Relaxed surfaces of Sc3IrO (Cmcm)

Miller indices refer to the conventional cell with roughly a = 3.3 Å, b = 11.5 Å, c = 8.5 Å. A slab's termination, or an adsorbate's site, needn't be the most stable one. Unless it was free, the lattice is the bulk crystal's, which may come from another functional.

A (010) slab (8 Ir, 8 O and 24 Sc atoms), relaxed in RPBE:
40
Lattice="6.7517 0 0 0 8.5691 0 0 0 26.5203" pbc="T T F"
O 0 4.429 7.754
O 3.376 4.429 7.754
Sc 0 6.339 8.229
Sc 3.376 6.339 8.229
Sc 1.688 3.722 8.725
Sc 5.064 3.722 8.725
Sc 1.688 0.531 9.26
Sc 5.064 0.531 9.26
Ir 1.688 6.506 10.246
Ir 5.064 6.506 10.246
Ir 0 2.096 10.505
Ir 3.376 2.096 10.505
Sc 0 4.785 11.56
Sc 3.376 4.785 11.56
Sc 0 8.068 11.796
Sc 3.376 8.068 11.796
Sc 1.688 2.111 12.647
Sc 5.064 2.111 12.647
O 1.688 4.259 13.193
O 5.064 4.259 13.193
O 1.688 8.544 13.327
O 5.064 8.544 13.327
Sc 1.688 6.396 13.873
Sc 5.064 6.396 13.873
Sc 0 3.783 14.724
Sc 3.376 3.783 14.724
Sc 0 0.5 14.96
Sc 3.376 0.5 14.96
Ir 0 6.38 16.015
Ir 3.376 6.38 16.015
Ir 1.688 2.221 16.275
Ir 5.064 2.221 16.275
Sc 1.688 4.815 17.26
Sc 5.064 4.815 17.26
Sc 1.688 8.006 17.795
Sc 5.064 8.006 17.795
Sc 0 2.054 18.291
Sc 3.376 2.054 18.291
O 0 0.144 18.766
O 3.376 0.144 18.766

A (010) slab with H added as an adsorbate (1 H, 8 Ir, 8 O and 24 Sc atoms), relaxed in RPBE with the first 22 atoms held:
41
Lattice="6.7517 0 0 0 8.5691 0 0 0 26.5203" pbc="T T F"
O 0 4.429 6.504
O 3.376 4.429 6.504
Sc 0 6.339 6.979
Sc 3.376 6.339 6.979
Sc 1.688 3.722 7.475
Sc 5.064 3.722 7.475
Sc 1.688 0.531 8.01
Sc 5.064 0.531 8.01
Ir 1.688 6.506 8.996
Ir 5.064 6.506 8.996
Ir 0 2.096 9.255
Ir 3.376 2.096 9.255
Sc 0 4.785 10.31
Sc 3.376 4.785 10.31
Sc 0 8.068 10.546
Sc 3.376 8.068 10.546
Sc 1.688 2.111 11.397
Sc 5.064 2.111 11.397
O 1.688 4.259 11.943
O 5.064 4.259 11.943
O 1.688 8.544 12.077
O 5.064 8.544 12.077
Sc 1.673 6.39 12.629
Sc 5.079 6.39 12.629
Sc 0 3.78 13.528
Sc 3.376 3.792 13.459
Sc 0 0.487 13.694
Sc 3.376 0.481 13.678
Ir 3.376 6.372 14.743
Ir 0 6.324 14.801
Ir 1.724 2.205 14.992
Ir 5.028 2.205 14.992
Sc 1.775 4.774 16.105
Sc 4.976 4.774 16.105
Sc 1.706 8.01 16.503
Sc 5.046 8.01 16.503
Sc 0 2.029 16.942
Sc 3.376 2.095 17.053
O 0 0.128 17.455
O 3.376 0.146 17.496
H 3.376 4.194 17.488

A (010) slab with H added as an adsorbate (1 H, 8 Ir, 8 O and 24 Sc atoms), relaxed in RPBE with the first 22 atoms held:
41
Lattice="6.7517 0 0 0 8.5691 0 0 0 26.5203" pbc="T T F"
O 0 4.429 6.504
O 3.376 4.429 6.504
Sc 0 6.339 6.979
Sc 3.376 6.339 6.979
Sc 1.688 3.722 7.475
Sc 5.064 3.722 7.475
Sc 1.688 0.531 8.01
Sc 5.064 0.531 8.01
Ir 1.688 6.506 8.996
Ir 5.064 6.506 8.996
Ir 0 2.096 9.255
Ir 3.376 2.096 9.255
Sc 0 4.785 10.31
Sc 3.376 4.785 10.31
Sc 0 8.068 10.546
Sc 3.376 8.068 10.546
Sc 1.688 2.111 11.397
Sc 5.064 2.111 11.397
O 1.688 4.259 11.943
O 5.064 4.259 11.943
O 1.688 8.544 12.077
O 5.064 8.544 12.077
Sc 1.688 6.391 12.637
Sc 5.064 6.382 12.638
Sc 0.012 3.775 13.498
Sc 3.364 3.775 13.498
Sc 3.39 0.487 13.692
Sc 6.738 0.487 13.692
Ir 0.015 6.381 14.787
Ir 3.36 6.381 14.787
Ir 1.688 2.152 14.94
Ir 5.064 2.256 15.053
Sc 5.064 4.841 15.996
Sc 1.688 4.801 16.082
Sc 1.688 8.062 16.509
Sc 5.064 8.101 16.565
Sc 0.086 2.141 17.073
Sc 3.29 2.141 17.073
O 0.016 0.216 17.51
O 3.36 0.216 17.51
H 1.688 3.431 17.865

A (010) slab with CH3 added as an adsorbate (1 C, 3 H, 8 Ir, 8 O and 24 Sc atoms), relaxed in RPBE with the first 22 atoms held:
44
Lattice="6.7517 0 0 0 8.5691 0 0 0 26.5203" pbc="T T F"
O 0 4.429 6.504
O 3.376 4.429 6.504
Sc 0 6.339 6.979
Sc 3.376 6.339 6.979
Sc 1.688 3.722 7.475
Sc 5.064 3.722 7.475
Sc 1.688 0.531 8.01
Sc 5.064 0.531 8.01
Ir 1.688 6.506 8.996
Ir 5.064 6.506 8.996
Ir 0 2.096 9.255
Ir 3.376 2.096 9.255
Sc 0 4.785 10.31
Sc 3.376 4.785 10.31
Sc 0 8.068 10.546
Sc 3.376 8.068 10.546
Sc 1.688 2.111 11.397
Sc 5.064 2.111 11.397
O 1.688 4.259 11.943
O 5.064 4.259 11.943
O 1.688 8.544 12.077
O 5.064 8.544 12.077
Sc 1.709 6.387 12.628
Sc 5.043 6.387 12.628
Sc 0 3.799 13.463
Sc 3.376 3.773 13.547
Sc 0 0.471 13.667
Sc 3.376 0.493 13.694
Ir 0 6.349 14.738
Ir 3.376 6.29 14.811
Ir 1.627 2.202 14.996
Ir 5.124 2.202 14.996
Sc 1.596 4.755 16.125
Sc 5.156 4.756 16.125
Sc 1.669 7.983 16.489
Sc 5.082 7.983 16.488
Sc 3.376 2.003 16.893
Sc 0 2.067 17.076
O 3.376 0.109 17.437
O 0 0.112 17.493
C 0.002 4.339 18.198
H 0.873 4.968 18.489
H 5.883 4.968 18.491
H 0.003 3.571 19.007

A (010) slab with CH3 added as an adsorbate (1 C, 3 H, 8 Ir, 8 O and 24 Sc atoms), relaxed in RPBE with the first 22 atoms held:
44
Lattice="6.7517 0 0 0 8.5691 0 0 0 26.5203" pbc="T T F"
O 0 4.429 6.504
O 3.376 4.429 6.504
Sc 0 6.339 6.979
Sc 3.376 6.339 6.979
Sc 1.688 3.722 7.475
Sc 5.064 3.722 7.475
Sc 1.688 0.531 8.01
Sc 5.064 0.531 8.01
Ir 1.688 6.506 8.996
Ir 5.064 6.506 8.996
Ir 0 2.096 9.255
Ir 3.376 2.096 9.255
Sc 0 4.785 10.31
Sc 3.376 4.785 10.31
Sc 0 8.068 10.546
Sc 3.376 8.068 10.546
Sc 1.688 2.111 11.397
Sc 5.064 2.111 11.397
O 1.688 4.259 11.943
O 5.064 4.259 11.943
O 1.688 8.544 12.077
O 5.064 8.544 12.077
Sc 1.688 6.386 12.625
Sc 5.064 6.389 12.639
Sc 0 3.759 13.485
Sc 3.376 3.759 13.485
Sc 0.012 0.506 13.699
Sc 3.364 0.506 13.699
Ir 0.006 6.38 14.766
Ir 3.37 6.38 14.766
Ir 5.064 2.196 14.994
Ir 1.688 2.246 15.072
Sc 1.688 4.808 15.982
Sc 5.064 4.813 15.986
Sc 5.064 8.019 16.487
Sc 1.688 8.083 16.545
Sc 3.495 2.093 17.174
Sc 6.633 2.093 17.174
O 3.397 0.154 17.506
O 6.73 0.154 17.506
C 5.064 3.087 18.802
H 4.197 3.741 19.038
H 5.93 3.741 19.038
H 5.064 2.307 19.59

A (010) slab with H added as an adsorbate (1 H, 8 Ir, 8 O and 24 Sc atoms), relaxed in RPBE with the first 28 atoms held:
41
Lattice="6.7517 0 0 0 8.5691 0 0 0 26.5203" pbc="T T F"
O 0 4.429 6.504
O 3.376 4.429 6.504
Sc 0 6.339 6.979
Sc 3.376 6.339 6.979
Sc 1.688 3.722 7.475
Sc 5.064 3.722 7.475
Sc 1.688 0.531 8.01
Sc 5.064 0.531 8.01
Ir 1.688 6.506 8.996
Ir 5.064 6.506 8.996
Ir 0 2.096 9.255
Ir 3.376 2.096 9.255
Sc 0 4.785 10.31
Sc 3.376 4.785 10.31
Sc 0 8.068 10.546
Sc 3.376 8.068 10.546
Sc 1.688 2.111 11.397
Sc 5.064 2.111 11.397
O 1.688 4.259 11.943
O 5.064 4.259 11.943
O 1.688 8.544 12.077
O 5.064 8.544 12.077
Sc 1.688 6.396 12.623
Sc 5.064 6.396 12.623
Sc 0 3.783 13.474
Sc 3.376 3.783 13.474
Sc 0 0.5 13.71
Sc 3.376 0.5 13.71
Ir 3.376 6.362 14.744
Ir 0 6.319 14.791
Ir 1.701 2.211 15.001
Ir 5.051 2.211 15.001
Sc 1.765 4.759 16.099
Sc 4.987 4.759 16.099
Sc 1.705 7.989 16.507
Sc 5.047 7.989 16.507
Sc 0 2.007 16.969
Sc 3.376 2.085 17.037
O 0 0.106 17.471
O 3.376 0.132 17.488
H 3.376 4.175 17.48

A (010) slab with H added as an adsorbate (1 H, 8 Ir, 8 O and 24 Sc atoms), relaxed in RPBE with the first 28 atoms held:
41
Lattice="6.7517 0 0 0 8.5691 0 0 0 26.5203" pbc="T T F"
O 0 4.429 6.504
O 3.376 4.429 6.504
Sc 0 6.339 6.979
Sc 3.376 6.339 6.979
Sc 1.688 3.722 7.475
Sc 5.064 3.722 7.475
Sc 1.688 0.531 8.01
Sc 5.064 0.531 8.01
Ir 1.688 6.506 8.996
Ir 5.064 6.506 8.996
Ir 0 2.096 9.255
Ir 3.376 2.096 9.255
Sc 0 4.785 10.31
Sc 3.376 4.785 10.31
Sc 0 8.068 10.546
Sc 3.376 8.068 10.546
Sc 1.688 2.111 11.397
Sc 5.064 2.111 11.397
O 1.688 4.259 11.943
O 5.064 4.259 11.943
O 1.688 8.544 12.077
O 5.064 8.544 12.077
Sc 1.688 6.396 12.623
Sc 5.064 6.396 12.623
Sc 0 3.783 13.474
Sc 3.376 3.783 13.474
Sc 0 0.5 13.71
Sc 3.376 0.5 13.71
Ir 0.017 6.39 14.779
Ir 3.359 6.39 14.779
Ir 1.688 2.171 14.935
Ir 5.064 2.264 15.048
Sc 5.064 4.848 15.981
Sc 1.688 4.803 16.065
Sc 1.688 8.057 16.51
Sc 5.064 8.105 16.562
Sc 0.089 2.148 17.068
Sc 3.287 2.148 17.068
O 0.016 0.22 17.508
O 3.359 0.22 17.508
H 1.688 3.423 17.858

A (010) slab with OH added as an adsorbate (1 H, 8 Ir, 9 O and 24 Sc atoms), relaxed in RPBE with the first 28 atoms held:
42
Lattice="6.7517 0 0 0 8.5691 0 0 0 26.5203" pbc="T T F"
O 0 4.429 6.504
O 3.376 4.429 6.504
Sc 0 6.339 6.979
Sc 3.376 6.339 6.979
Sc 1.688 3.722 7.475
Sc 5.064 3.722 7.475
Sc 1.688 0.531 8.01
Sc 5.064 0.531 8.01
Ir 1.688 6.506 8.996
Ir 5.064 6.506 8.996
Ir 0 2.096 9.255
Ir 3.376 2.096 9.255
Sc 0 4.785 10.31
Sc 3.376 4.785 10.31
Sc 0 8.068 10.546
Sc 3.376 8.068 10.546
Sc 1.688 2.111 11.397
Sc 5.064 2.111 11.397
O 1.688 4.259 11.943
O 5.064 4.259 11.943
O 1.688 8.544 12.077
O 5.064 8.544 12.077
Sc 1.688 6.396 12.623
Sc 5.064 6.396 12.623
Sc 0 3.783 13.474
Sc 3.376 3.783 13.474
Sc 0 0.5 13.71
Sc 3.376 0.5 13.71
Ir 3.4 6.403 14.778
Ir 6.727 6.403 14.778
Ir 5.064 2.166 14.935
Ir 1.688 2.277 15.06
Sc 1.688 4.866 15.955
Sc 5.064 4.816 16.063
Sc 5.064 8.068 16.498
Sc 1.688 8.107 16.558
Sc 3.456 2.145 17.09
Sc 6.672 2.145 17.09
O 3.393 0.222 17.518
O 6.735 0.221 17.519
O 5.064 3.459 17.986
H 5.063 3.866 18.871

A (010) slab with OH added as an adsorbate (1 H, 8 Ir, 9 O and 24 Sc atoms), relaxed in RPBE with the first 28 atoms held:
42
Lattice="6.7517 0 0 0 8.5691 0 0 0 26.5203" pbc="T T F"
O 0 4.429 6.504
O 3.376 4.429 6.504
Sc 0 6.339 6.979
Sc 3.376 6.339 6.979
Sc 1.688 3.722 7.475
Sc 5.064 3.722 7.475
Sc 1.688 0.531 8.01
Sc 5.064 0.531 8.01
Ir 1.688 6.506 8.996
Ir 5.064 6.506 8.996
Ir 0 2.096 9.255
Ir 3.376 2.096 9.255
Sc 0 4.785 10.31
Sc 3.376 4.785 10.31
Sc 0 8.068 10.546
Sc 3.376 8.068 10.546
Sc 1.688 2.111 11.397
Sc 5.064 2.111 11.397
O 1.688 4.259 11.943
O 5.064 4.259 11.943
O 1.688 8.544 12.077
O 5.064 8.544 12.077
Sc 1.688 6.396 12.623
Sc 5.064 6.396 12.623
Sc 0 3.783 13.474
Sc 3.376 3.783 13.474
Sc 0 0.5 13.71
Sc 3.376 0.5 13.71
Ir 0 6.36 14.736
Ir 3.376 6.31 14.783
Ir 1.657 2.206 15
Ir 5.094 2.206 15
Sc 1.62 4.755 16.123
Sc 5.131 4.755 16.123
Sc 1.674 7.975 16.483
Sc 5.078 7.975 16.483
Sc 3.376 1.989 16.932
Sc 0 2.052 17.071
O 0 0.101 17.493
O 3.376 0.091 17.456
O 0 4.167 17.642
H 0.001 4.594 18.514
